Relaxed point defects in Na2CoTeO6 (R3)

Each is one defect in a periodic cell, named by the atoms that it adds and removes. Nearby atoms may have rearranged, and its site needn't be the most stable one. Unless it was free, the lattice is the bulk crystal's, which may come from another functional.

One O vacancy (Co8Na16O47Te8, net moment 2 μB), relaxed in r2SCAN+U:
79
Lattice="-5.0935 8.739 -0.0413 -5.0948 -8.7398 -0.0026 -10.1413 11.6283 10.5105" pbc="T T T"
Na -5.044 -5.779 0.345
Na -2.412 -1.43 0.27
Na -5.073 2.919 0.344
Na -7.624 -1.39 0.38
O -4.007 1.172 1.409
O -9.127 4.823 1.423
O -6.991 -5.813 1.488
O -6.516 -3.029 1.506
O -9.581 -1.401 1.513
O -6.652 0.377 1.53
O -9.208 1.28 1.526
O -7.062 2.997 1.539
O -4.127 4.65 1.475
O -6.64 5.698 1.548
O -6.641 8.936 1.518
Co -7.666 -4.365 2.529
Co -7.569 4.494 2.536
Co -10.181 0.06 2.557
Co -5.109 0.282 2.583
Te -7.597 10.245 2.582
Te -7.679 1.55 2.7
Te -10.228 5.647 2.748
Te -5.016 5.874 2.657
O -10.593 7.319 3.477
O -8.308 3.094 3.641
O -8.664 9.048 3.643
O -8.309 11.72 3.568
O -8.518 -3.092 3.674
O -8.678 0.252 3.701
O -11.113 1.238 3.664
O -11.192 4.424 3.723
O -6.077 4.604 3.67
O -8.536 5.615 3.671
O -5.645 7.38 3.68
O -6.167 1.294 3.838
Na -12.61 7.365 4.693
Na -7.62 7.383 4.755
Na -10.159 11.702 4.79
Na -10.147 2.834 4.889
Na -12.729 4.371 5.55
Na -10.136 -0.024 5.601
Na -7.603 4.376 5.593
Na -10.144 8.798 5.579
O -11.717 6.064 6.749
O -11.718 14.799 6.733
O -12.096 0.021 6.794
O -11.71 2.694 6.82
O -14.664 4.368 6.77
O -9.562 4.38 6.803
O -14.27 7.05 6.766
O -9.176 7.075 6.774
O -12.125 8.751 6.76
O -14.271 10.43 6.777
O -9.153 10.428 6.793
O -11.714 11.428 6.788
Co -12.672 1.504 7.846
Co -15.225 5.857 7.794
Co -10.129 5.876 7.814
Co -12.676 10.234 7.808
Te -12.685 7.284 7.885
Te -15.223 11.669 7.911
Te -10.128 11.653 7.916
Te -12.682 16.029 7.859
O -13.698 6.022 8.927
O -16.17 6.998 8.906
O -11.068 7.035 8.926
O -13.272 8.796 8.925
O -11.134 10.366 8.929
O -13.597 11.398 8.945
O -15.811 13.19 8.919
O -10.711 13.164 8.936
O -13.705 14.775 8.895
O -13.236 17.538 8.914
O -13.602 2.664 8.959
O -16.234 10.414 8.956
Na -15.267 8.674 9.994
Na -12.649 13.166 10.05
Na -15.169 17.458 10.047
Na -17.762 13.129 10.06
